Relaxed structures from a DFT study of S substituting for Si at the coincidence interface of Si-terminated CoSi2(111) with N-terminated WC-type TaN(0001)

They can include metastable forms and reference structures, such as a clean host or a free molecule. Learned potentials proposed many of the starting structures, and made any amorphous part.

A periodic cell (Co35N48SSi69Ta36), relaxed in r2SCAN with the first 45 atoms held:
189
Lattice="9.3964 3.255 0 -7.5171 6.51 0 -0.7754 0.2275 25.0582" pbc="T T T"
Ta 1.243 6.477 20.294
Ta -1.62 7.061 20.345
Ta -4.402 7.584 20.32
Ta 0.317 9.251 20.282
Ta 0.34 1.654 20.4
Ta -2.516 2.176 20.389
Ta 5.021 3.206 20.403
Ta 2.19 3.766 20.399
Ta -0.641 4.386 20.411
Ta -3.502 4.877 20.402
Ta -6.312 5.417 20.385
Ta 4.037 5.917 20.4
N -1.221 1.073 21.616
N 5.325 4.849 21.649
N 1.466 8.096 21.562
N -2.223 3.815 21.657
N -5.101 4.271 21.656
N -0.349 6.086 21.668
N -5.903 7.038 21.727
N -1.121 8.677 21.718
N 3.455 2.626 21.77
N 0.604 3.313 21.799
N 2.375 5.402 21.755
N -3.159 6.54 21.75
Si 0.085 7.573 22.545
Si -4.241 7.507 22.83
Si 1.646 4.193 22.98
Si -0.588 0.895 23.198
Si -2.207 4.074 23.346
Si 5.314 4.475 23.313
Si 3.679 7.435 23.266
Co -2.213 6.383 23.612
Co -6.064 6.495 23.664
Co 6.92 2.899 23.793
Co 3.489 3.047 23.754
Co 1.75 6.306 23.801
Co -0.223 3.015 23.899
Co -4.011 3.235 24.411
Si -0.274 5.268 24.539
Si -4.089 5.486 24.519
Si 1.522 8.485 24.531
Si -2.158 1.924 24.7
Si 1.625 2.029 24.684
Si 3.479 5.184 24.723
Si -2.314 8.387 24.719
Si -1.377 6.03 0.985
Si -5.204 6.072 0.993
Si 2.352 6.055 1.034
Si 0.418 9.256 1.047
Si 0.481 2.782 1.106
Si 4.212 2.796 1.094
Si 6.086 5.938 1.459
Co -3.284 4.923 1.703
Co 0.469 4.965 1.78
Co 2.334 8.228 1.769
Co -1.388 1.639 1.9
Co 2.36 1.68 1.867
Co 4.175 4.931 1.935
Co -1.454 8.167 1.871
Si -1.379 3.866 2.627
Si -3.31 7.077 2.638
Si 0.468 7.124 2.579
Si 4.189 7.157 2.637
Si 0.497 0.599 2.664
Si 2.303 3.849 2.652
Si 6.092 3.797 2.694
Si -3.28 4.938 4.087
Si 0.473 4.94 4.112
Si 2.362 8.232 4.115
Si -1.403 1.658 4.196
Si 2.342 1.693 4.163
Si 4.208 4.96 4.217
Si -1.434 8.199 4.171
Co -1.403 3.828 4.912
Co -3.324 7.099 4.936
Co 0.495 7.129 4.852
Co 4.245 7.17 4.932
Co 0.491 0.615 4.99
Co 2.327 3.848 4.953
Co 6.085 3.864 4.973
Si -1.388 6.031 5.537
Si 2.359 6.05 5.649
Si -3.301 2.778 5.727
Si 4.217 2.778 5.726
Si 0.468 9.29 5.669
Si 0.476 2.767 5.767
Si -5.186 6.045 5.8
Si 0.529 7.184 7.138
Si -1.393 3.792 7.184
Si 2.37 3.848 7.224
Si 4.2 7.144 7.208
Si -3.338 7.186 7.205
Si 0.482 0.635 7.284
Si 6.098 3.881 7.251
Co -1.384 6.086 7.77
Co 2.39 6.031 7.943
Co 0.478 9.317 7.968
Co -3.339 2.793 8.105
Co 4.229 2.792 8.091
Co 0.471 2.79 8.211
Si -3.193 4.996 8.349
Co -5.204 6.049 8.262
Si 0.469 5.034 8.438
Si -1.396 8.18 8.721
Si -1.449 1.67 8.842
Si 2.399 1.792 8.884
Si 4.173 4.931 8.869
Si 2.254 8.101 8.857
Si -1.521 5.906 10.023
Si 2.223 5.839 10.22
Si 0.417 9.222 10.179
Si 4.315 2.787 10.368
Si 6.002 5.809 10.378
Si 0.517 2.369 10.489
Co 0.267 4.556 10.542
Co -3.552 4.859 10.47
S -5.164 6.34 10.454
Co -1.321 8.036 11.046
Co -1.464 1.469 11.172
Co 1.778 7.81 11.251
Co 4.121 4.957 11.371
Co 2.648 1.835 11.503
Si -1.731 3.819 11.567
Si -3.122 6.815 11.628
Si 4.027 7.253 11.602
Si 0.118 6.387 11.719
Si 6.083 3.674 11.993
Si 1.736 3.911 12.147
Si -7.49 6.599 12.31
N 5.288 4.777 13.133
N -1.279 8.756 13.096
N -1.235 1.056 13.169
N 3.288 2.662 13.25
N -2.146 3.819 13.244
N 2.434 5.239 13.198
N -6.088 7.06 13.209
N 1.581 8.241 13.172
N -5.05 4.315 13.258
N -0.326 5.989 13.31
N -3.151 6.468 13.282
N 0.637 3.282 13.374
Ta -2.527 2.158 14.503
Ta 4.931 3.209 14.523
Ta -3.47 4.848 14.525
Ta 4.054 5.904 14.493
Ta 1.266 6.523 14.515
Ta -1.595 7.074 14.532
Ta -4.452 7.569 14.515
Ta 0.265 9.213 14.533
Ta 0.281 1.66 14.598
Ta -0.638 4.354 14.583
Ta -6.268 5.399 14.567
Ta 2.176 3.77 14.681
N -1.291 1.089 16.021
N -2.218 3.783 16.015
N -5.031 4.306 16.009
N 5.296 4.865 16.002
N 2.498 5.427 16.035
N -0.326 5.978 16.013
N -3.159 6.495 16.001
N -5.987 7.048 16.036
N 1.548 8.13 16.006
N -1.286 8.678 16.006
N 3.425 2.676 16.052
N 0.596 3.256 16.09
Ta 1.234 6.504 17.436
Ta -1.593 7.045 17.438
Ta 0.289 9.221 17.43
Ta 0.285 1.625 17.482
Ta -2.533 2.168 17.457
Ta 4.992 3.247 17.458
Ta 2.174 3.789 17.5
Ta -0.658 4.339 17.481
Ta -3.472 4.867 17.457
Ta -6.284 5.412 17.454
Ta 4.056 5.954 17.46
Ta -4.409 7.576 17.45
N 1.548 8.131 18.846
N -1.265 1.103 18.884
N 3.44 2.702 18.904
N 0.605 3.266 18.927
N -2.22 3.805 18.919
N -5.045 4.324 18.908
N 5.309 4.863 18.911
N 2.493 5.406 18.892
N -0.344 5.974 18.873
N -3.16 6.491 18.881
N -5.98 7.039 18.898
N -1.271 8.673 18.867

A periodic cell (Co35N48SSi69Ta36), relaxed in r2SCAN with the first 45 atoms held:
189
Lattice="9.3964 3.255 0 -7.5171 6.51 0 -0.7754 0.2275 25.0582" pbc="T T T"
Ta 1.243 6.477 20.294
Ta -1.62 7.061 20.345
Ta -4.402 7.584 20.32
Ta 0.317 9.251 20.282
Ta 0.34 1.654 20.4
Ta -2.516 2.176 20.389
Ta 5.021 3.206 20.403
Ta 2.19 3.766 20.399
Ta -0.641 4.386 20.411
Ta -3.502 4.877 20.402
Ta -6.312 5.417 20.385
Ta 4.037 5.917 20.4
N -1.221 1.073 21.616
N 5.325 4.849 21.649
N 1.466 8.096 21.562
N -2.223 3.815 21.657
N -5.101 4.271 21.656
N -0.349 6.086 21.668
N -5.903 7.038 21.727
N -1.121 8.677 21.718
N 3.455 2.626 21.77
N 0.604 3.313 21.799
N 2.375 5.402 21.755
N -3.159 6.54 21.75
Si 0.085 7.573 22.545
Si -4.241 7.507 22.83
Si 1.646 4.193 22.98
Si -0.588 0.895 23.198
Si -2.207 4.074 23.346
Si 5.314 4.475 23.313
Si 3.679 7.435 23.266
Co -2.213 6.383 23.612
Co -6.064 6.495 23.664
Co 6.92 2.899 23.793
Co 3.489 3.047 23.754
Co 1.75 6.306 23.801
Co -0.223 3.015 23.899
Co -4.011 3.235 24.411
Si -0.274 5.268 24.539
Si -4.089 5.486 24.519
Si 1.522 8.485 24.531
Si -2.158 1.924 24.7
Si 1.625 2.029 24.684
Si 3.479 5.184 24.723
Si -2.314 8.387 24.719
Si -1.411 6.042 0.996
Si -5.242 6.081 0.99
Si 2.316 6.055 1.032
Si 0.449 2.802 1.106
Si 4.19 2.799 1.091
Si 7.902 2.761 1.051
Si 6.014 5.956 1.458
Co -3.338 4.941 1.705
Co 0.428 4.979 1.796
Co 2.286 8.228 1.766
Co -1.448 1.677 1.888
Co 2.325 1.694 1.859
Co 4.127 4.924 1.934
Co -1.477 8.18 1.882
Si 0.443 0.612 2.595
Si -1.439 3.898 2.628
Si -3.348 7.097 2.634
Si 0.423 7.129 2.629
Si 4.129 7.156 2.628
Si 6.044 3.811 2.708
Si 2.252 3.86 2.667
Si -3.372 4.974 4.091
Si 0.387 4.969 4.139
Si 2.263 8.217 4.114
Si -1.524 1.715 4.189
Si 2.28 1.725 4.156
Si 4.131 4.951 4.209
Si -1.478 8.218 4.185
Co 0.369 0.64 4.868
Co -1.522 3.899 4.911
Co -3.355 7.145 4.922
Co 0.404 7.128 4.939
Co 4.15 7.128 4.914
Co 2.256 3.888 4.969
Co 5.997 3.88 5.004
Si -5.27 6.063 5.567
Si 0.36 2.811 5.67
Si -1.483 6.059 5.708
Si 2.261 6.057 5.744
Si 0.387 9.301 5.676
Si 4.124 2.81 5.763
Si 6.018 6.054 5.757
Si 0.29 0.672 7.153
Si -1.512 3.891 7.185
Si 2.248 3.937 7.25
Si 0.38 7.14 7.237
Si 4.098 7.09 7.191
Si -3.366 7.217 7.192
Si 5.975 3.899 7.28
Co -5.335 6.085 7.809
Co 0.33 2.862 7.971
Co 0.342 9.32 7.978
Co -1.516 6.056 8.065
Co 2.263 6.073 8.112
Co -3.374 2.788 8.176
Co 4.093 2.838 8.185
Si -3.479 5.029 8.349
Si 2.162 1.704 8.525
Si -1.426 1.696 8.847
Si 0.399 5.001 8.848
Si -1.505 8.251 8.825
Si 2.259 8.259 8.755
Si 4.103 5.012 8.969
Si -5.127 6.045 10.038
Si 0.467 2.915 10.222
Si 0.4 9.262 10.189
Si -1.344 6.166 10.317
Si 6.102 5.819 10.424
Si 2.278 6.12 10.422
Si 4.334 2.973 10.483
Co -3.223 4.864 10.464
Co 2.448 1.766 10.701
Co 2.355 8.409 11.076
Co -1.359 8.3 11.173
Co -1.099 1.507 11.258
Co 0.314 4.97 11.263
Co 4.155 5.109 11.496
Si -3.268 6.949 11.559
Si 4.366 7.358 11.586
S 0.956 0.656 11.685
Si -1.594 3.795 11.657
Si 0.46 7.18 11.967
Si 2.276 3.612 12.212
Si 6.468 3.799 12.265
N -0.21 5.986 13.136
N 1.519 8.066 13.102
N -1.4 1.061 13.18
N 5.339 4.775 13.177
N 2.586 5.219 13.204
N -3.183 6.541 13.233
N -1.263 8.736 13.157
N 0.773 3.265 13.282
N -2.146 3.796 13.28
N -4.984 4.333 13.273
N -6.049 7.037 13.257
N 3.359 2.713 13.352
Ta 0.252 1.639 14.537
Ta -0.584 4.355 14.527
Ta -3.436 4.883 14.525
Ta -6.294 5.381 14.515
Ta 4.089 5.919 14.517
Ta 1.316 6.461 14.521
Ta -1.561 7.046 14.48
Ta -4.424 7.579 14.547
Ta 0.319 9.191 14.518
Ta -2.519 2.188 14.568
Ta 4.965 3.21 14.577
Ta 2.198 3.775 14.714
N -1.276 1.085 16.018
N -2.189 3.801 16.018
N -5.017 4.323 15.998
N 5.311 4.863 16.035
N -0.307 5.959 15.992
N -3.137 6.5 15.995
N -5.987 7.042 16.009
N 1.559 8.114 15.994
N -1.258 8.657 16.002
N 3.44 2.683 16.085
N 0.597 3.245 16.066
N 2.526 5.421 16.059
Ta -6.276 5.411 17.44
Ta 1.244 6.5 17.434
Ta -1.579 7.039 17.427
Ta 0.303 9.215 17.425
Ta 0.294 1.62 17.466
Ta -2.519 2.169 17.47
Ta 5.007 3.242 17.475
Ta 2.181 3.784 17.511
Ta -0.645 4.337 17.468
Ta -3.46 4.871 17.455
Ta 4.069 5.958 17.471
Ta -4.403 7.572 17.453
N 1.556 8.13 18.842
N -1.254 1.1 18.881
N 3.446 2.698 18.909
N 0.608 3.261 18.923
N -2.212 3.808 18.918
N -5.041 4.328 18.908
N 5.316 4.864 18.918
N 2.498 5.405 18.895
N -0.337 5.971 18.868
N -3.153 6.491 18.88
N -5.978 7.038 18.893
N -1.262 8.666 18.867

A slab (Co35N48SSi69Ta36), relaxed in r2SCAN with the first 45 atoms held:
189
Lattice="9.3964 3.255 0 -7.5171 6.51 0 0 0 36.38" pbc="T T F"
Ta 7.834 2.741 13.385
Ta 1.243 6.477 13.397
Ta -1.62 7.061 13.447
Ta -4.402 7.584 13.423
Ta 0.34 1.654 13.502
Ta 5.021 3.206 13.506
Ta 2.19 3.766 13.502
Ta -0.641 4.386 13.514
Ta -3.502 4.877 13.504
Ta 6.88 5.431 13.491
Ta 4.037 5.917 13.502
Ta 3.084 8.672 13.487
N -1.221 1.073 14.719
N 1.466 8.096 14.665
N -2.223 3.815 14.759
N 5.325 4.849 14.752
N -0.349 6.086 14.77
N -5.903 7.038 14.83
N 4.295 7.526 14.759
N -1.121 8.677 14.821
N 3.455 2.626 14.873
N 0.604 3.313 14.901
N 2.375 5.402 14.858
N -3.159 6.54 14.853
Si 0.085 7.573 15.648
Si -4.241 7.507 15.932
Si 1.646 4.193 16.083
Si -0.588 0.895 16.301
Si -2.207 4.074 16.448
Si 5.314 4.475 16.415
Si 3.679 7.435 16.369
Co -2.213 6.383 16.715
Co -6.064 6.495 16.767
Co 6.92 2.899 16.895
Co 3.489 3.047 16.857
Co 1.75 6.306 16.904
Co -0.223 3.015 17.001
Co 5.385 6.49 17.513
Si -0.274 5.268 17.642
Si -4.089 5.486 17.621
Si 1.522 8.485 17.634
Si -2.158 1.924 17.802
Si 5.203 1.877 17.822
Si 1.625 2.029 17.787
Si 3.479 5.184 17.825
N 1.542 0.548 6.513
N 6.242 2.172 6.504
N 3.427 2.716 6.516
N 0.609 3.262 6.521
N -2.211 3.803 6.524
N 8.124 4.349 6.513
N 5.307 4.886 6.523
N 2.492 5.427 6.514
N -0.333 5.969 6.507
N -3.156 6.51 6.512
N 4.364 7.598 6.52
N 1.545 8.142 6.5
Ta 3.112 1.078 7.578
Ta 0.295 1.626 7.587
Ta 7.812 2.709 7.565
Ta 4.995 3.249 7.584
Ta 2.178 3.792 7.588
Ta -0.644 4.336 7.591
Ta -3.465 4.875 7.593
Ta 6.874 5.423 7.594
Ta 4.058 5.961 7.593
Ta 1.237 6.503 7.567
Ta -1.587 7.045 7.571
Ta 3.113 8.674 7.578
N 1.546 0.539 9.144
N 6.243 2.166 9.133
N 3.429 2.708 9.148
N 8.127 4.347 9.145
N 2.493 5.413 9.145
N -0.334 5.957 9.137
N -3.154 6.499 9.143
N 1.551 8.132 9.128
N 0.609 3.253 9.155
N -2.212 3.794 9.158
N 5.308 4.878 9.156
N 4.368 7.585 9.152
Ta 7.815 2.714 10.536
Ta 1.236 6.502 10.54
Ta -1.587 7.046 10.549
Ta 3.113 1.078 10.553
Ta 0.297 1.63 10.57
Ta 4.996 3.251 10.568
Ta 2.177 3.79 10.571
Ta -0.647 4.336 10.576
Ta -3.468 4.873 10.576
Ta 6.873 5.427 10.578
Ta 4.056 5.958 10.578
Ta 3.114 8.673 10.558
N 1.54 0.534 12.001
N -1.255 1.105 11.991
N 6.249 2.165 11.976
N 3.439 2.707 12.006
N 0.612 3.267 12.024
N -2.214 3.808 12.03
N 5.311 4.867 12.024
N 2.49 5.401 11.996
N -0.342 5.971 11.979
N -3.158 6.495 11.992
N 4.35 7.582 12.02
N 1.55 8.13 11.952
Si -2.169 6.253 19.15
Si 7.144 2.968 19.211
Si -5.998 6.287 19.152
Si 1.559 6.27 19.194
Si -0.304 3.005 19.267
Si 3.429 3.012 19.251
Si 5.282 6.148 19.615
Co -4.083 5.132 19.864
Co 1.535 8.438 19.933
Co 1.576 1.892 20.029
Co 5.277 1.873 20.041
Co -0.326 5.188 19.952
Co 3.38 5.139 20.093
Co 7.214 5.126 20.058
Si -0.297 0.812 20.793
Si -2.175 4.092 20.784
Si 1.506 4.061 20.804
Si -4.097 7.284 20.792
Si -0.328 7.336 20.777
Si 3.387 7.363 20.785
Si 5.303 4.01 20.851
Si 1.552 1.894 22.334
Si 5.304 1.884 22.347
Si -4.089 5.148 22.262
Si -0.331 5.164 22.297
Si 1.544 8.418 22.287
Si 3.416 5.148 22.377
Si 7.183 5.144 22.362
Co -0.331 0.808 23.086
Co -2.216 4.075 23.069
Co 1.532 4.066 23.087
Co 5.297 4.059 23.121
Co -4.091 7.294 23.081
Co -0.319 7.324 23.074
Co 3.427 7.341 23.072
Si -0.342 2.982 23.849
Si -2.202 6.234 23.846
Si 1.551 6.24 23.847
Si 3.41 2.963 23.854
Si 7.188 2.975 23.856
Si -5.974 6.239 23.857
Si 5.301 6.245 23.852
Si -0.335 0.809 25.387
Si -2.218 4.058 25.384
Si 1.545 4.063 25.375
Si 5.305 4.059 25.408
Si -4.08 7.314 25.392
Si -0.325 7.319 25.38
Si 3.425 7.332 25.387
Co -0.331 2.976 26.149
Co 1.548 6.233 26.148
Co 3.421 2.977 26.154
Co 7.188 2.974 26.157
Co -5.967 6.25 26.16
Co -2.195 6.226 26.151
Co 5.294 6.23 26.158
Si 5.317 1.879 26.93
Si -4.086 5.149 26.926
Si -0.325 5.14 26.942
Si 3.421 5.146 26.944
Si 7.171 5.143 26.927
Si 1.557 8.416 26.931
Si 1.549 1.897 26.951
Si -0.388 2.944 28.404
Si 3.483 2.944 28.408
Si 1.551 6.298 28.404
Si 7.188 2.976 28.459
Si -2.164 6.202 28.464
Si 5.259 6.21 28.469
Si -5.965 6.285 28.47
Co 5.309 1.876 29.227
Co -4.088 5.148 29.203
Co -0.235 5.09 29.25
Co 7.173 5.152 29.223
Co 1.56 8.409 29.228
Co 1.549 2 29.257
Co 3.333 5.094 29.252
Si -2.221 4.072 29.845
Si 3.444 7.325 29.85
Si -0.335 0.808 29.87
Si 5.306 4.058 29.866
Si -4.09 7.301 29.851
Si -0.328 7.317 29.867
S 1.55 4.061 30.038

A slab (Co35N48SSi69Ta36), relaxed in r2SCAN with the first 45 atoms held:
189
Lattice="9.3964 3.255 0 -7.5171 6.51 0 0 0 36.38" pbc="T T F"
Ta 7.834 2.741 13.385
Ta 1.243 6.477 13.397
Ta -1.62 7.061 13.447
Ta -4.402 7.584 13.423
Ta 0.34 1.654 13.502
Ta 5.021 3.206 13.506
Ta 2.19 3.766 13.502
Ta -0.641 4.386 13.514
Ta -3.502 4.877 13.504
Ta 6.88 5.431 13.491
Ta 4.037 5.917 13.502
Ta 3.084 8.672 13.487
N -1.221 1.073 14.719
N 1.466 8.096 14.665
N -2.223 3.815 14.759
N 5.325 4.849 14.752
N -0.349 6.086 14.77
N -5.903 7.038 14.83
N 4.295 7.526 14.759
N -1.121 8.677 14.821
N 3.455 2.626 14.873
N 0.604 3.313 14.901
N 2.375 5.402 14.858
N -3.159 6.54 14.853
Si 0.085 7.573 15.648
Si -4.241 7.507 15.932
Si 1.646 4.193 16.083
Si -0.588 0.895 16.301
Si -2.207 4.074 16.448
Si 5.314 4.475 16.415
Si 3.679 7.435 16.369
Co -2.213 6.383 16.715
Co -6.064 6.495 16.767
Co 6.92 2.899 16.895
Co 3.489 3.047 16.857
Co 1.75 6.306 16.904
Co -0.223 3.015 17.001
Co 5.385 6.49 17.513
Si -0.274 5.268 17.642
Si -4.089 5.486 17.621
Si 1.522 8.485 17.634
Si -2.158 1.924 17.802
Si 5.203 1.877 17.822
Si 1.625 2.029 17.787
Si 3.479 5.184 17.825
N 1.542 0.548 6.513
N 6.242 2.172 6.504
N 3.427 2.716 6.516
N 0.609 3.262 6.521
N -2.211 3.803 6.524
N 8.124 4.349 6.513
N 5.307 4.887 6.523
N 2.492 5.427 6.514
N -0.333 5.969 6.507
N -3.156 6.51 6.512
N 4.364 7.598 6.52
N 1.545 8.142 6.5
Ta 3.112 1.078 7.578
Ta 0.295 1.626 7.587
Ta 7.812 2.709 7.564
Ta 4.995 3.249 7.584
Ta 2.177 3.792 7.588
Ta -0.644 4.336 7.591
Ta -3.465 4.875 7.592
Ta 6.874 5.423 7.594
Ta 4.058 5.961 7.593
Ta 1.237 6.503 7.567
Ta -1.587 7.045 7.571
Ta 3.113 8.674 7.578
N 1.546 0.539 9.144
N 6.243 2.166 9.133
N 3.429 2.708 9.148
N 8.127 4.347 9.144
N 2.493 5.413 9.145
N -0.334 5.957 9.137
N -3.154 6.499 9.143
N 1.551 8.132 9.128
N 0.609 3.253 9.154
N -2.212 3.794 9.157
N 5.308 4.878 9.156
N 4.368 7.585 9.152
Ta 7.815 2.714 10.536
Ta 1.236 6.502 10.54
Ta -1.587 7.046 10.549
Ta 3.113 1.078 10.553
Ta 0.297 1.63 10.57
Ta 4.996 3.251 10.568
Ta 2.177 3.79 10.571
Ta -0.647 4.336 10.576
Ta -3.468 4.873 10.576
Ta 6.873 5.427 10.578
Ta 4.056 5.958 10.577
Ta 3.114 8.673 10.558
N 1.54 0.534 12.001
N -1.255 1.105 11.991
N 6.249 2.165 11.976
N 3.439 2.707 12.006
N 0.612 3.267 12.024
N -2.214 3.808 12.03
N 5.311 4.867 12.024
N 2.49 5.401 11.996
N -0.342 5.971 11.979
N -3.158 6.495 11.992
N 4.35 7.582 12.02
N 1.55 8.13 11.952
Si -2.164 6.25 19.149
Si 3.43 3.01 19.25
Si 7.146 2.968 19.21
Si -5.995 6.287 19.153
Si 1.561 6.271 19.193
Si -0.301 3.005 19.268
Si 5.283 6.144 19.614
Co -4.079 5.128 19.862
Co 1.538 8.44 19.932
Co 1.577 1.893 20.032
Co 5.28 1.87 20.036
Co -0.321 5.185 19.956
Co 3.378 5.135 20.094
Co 7.217 5.124 20.059
Si -0.294 0.813 20.799
Si 5.303 4.007 20.846
Si -2.17 4.088 20.788
Si 1.509 4.058 20.819
Si -4.094 7.281 20.785
Si -0.325 7.336 20.773
Si 3.389 7.36 20.777
Si 1.553 1.891 22.338
Si 5.308 1.879 22.339
Si -4.079 5.14 22.257
Si -0.326 5.159 22.301
Si 1.548 8.419 22.286
Si 3.412 5.136 22.376
Si 7.19 5.141 22.363
Co -0.329 0.811 23.099
Co -2.203 4.069 23.079
Co 1.528 4.055 23.117
Co 5.302 4.053 23.113
Co -4.088 7.288 23.069
Co -0.314 7.322 23.068
Co 3.432 7.333 23.06
Si 3.42 2.954 23.849
Si -5.97 6.229 23.84
Si -2.197 6.234 23.834
Si 1.556 6.239 23.839
Si 5.305 6.238 23.835
Si -0.34 2.976 23.901
Si 7.189 2.971 23.852
Si -0.334 0.808 25.396
Si 1.547 4.047 25.405
Si -2.197 4.061 25.384
Si 5.305 4.054 25.4
Si -4.081 7.306 25.375
Si -0.318 7.318 25.373
Si 3.434 7.315 25.374
Co -5.974 6.226 26.135
Co -2.203 6.233 26.138
Co 1.563 6.219 26.135
Co 5.318 6.239 26.136
Co -0.331 2.969 26.238
Co 3.433 2.967 26.151
Co 7.192 2.964 26.152
Si 1.607 1.853 26.901
Si 5.313 1.884 26.934
Si 3.447 5.144 26.924
Si 7.137 5.106 26.896
Si -4.091 5.152 26.917
Si -0.324 5.205 26.892
Si 1.555 8.38 26.928
S -0.323 2.972 28.409
Si -6.007 6.249 28.444
Si -2.201 6.214 28.449
Si 1.561 6.175 28.443
Si 5.359 6.256 28.445
Si 3.424 2.979 28.456
Si 7.208 2.976 28.457
Co -2.099 1.941 29.206
Co 1.455 1.946 29.21
Co 5.316 1.885 29.213
Co -0.325 5.024 29.202
Co -4.124 5.192 29.203
Co 3.503 5.156 29.21
Co 1.539 8.33 29.214
Si 5.382 4.08 29.84
Si -0.335 7.239 29.841
Si 3.439 7.311 29.847
Si -4.137 7.358 29.838
Si -0.325 0.65 29.981
Si -2.328 4.134 29.975
Si 1.687 4.13 29.978
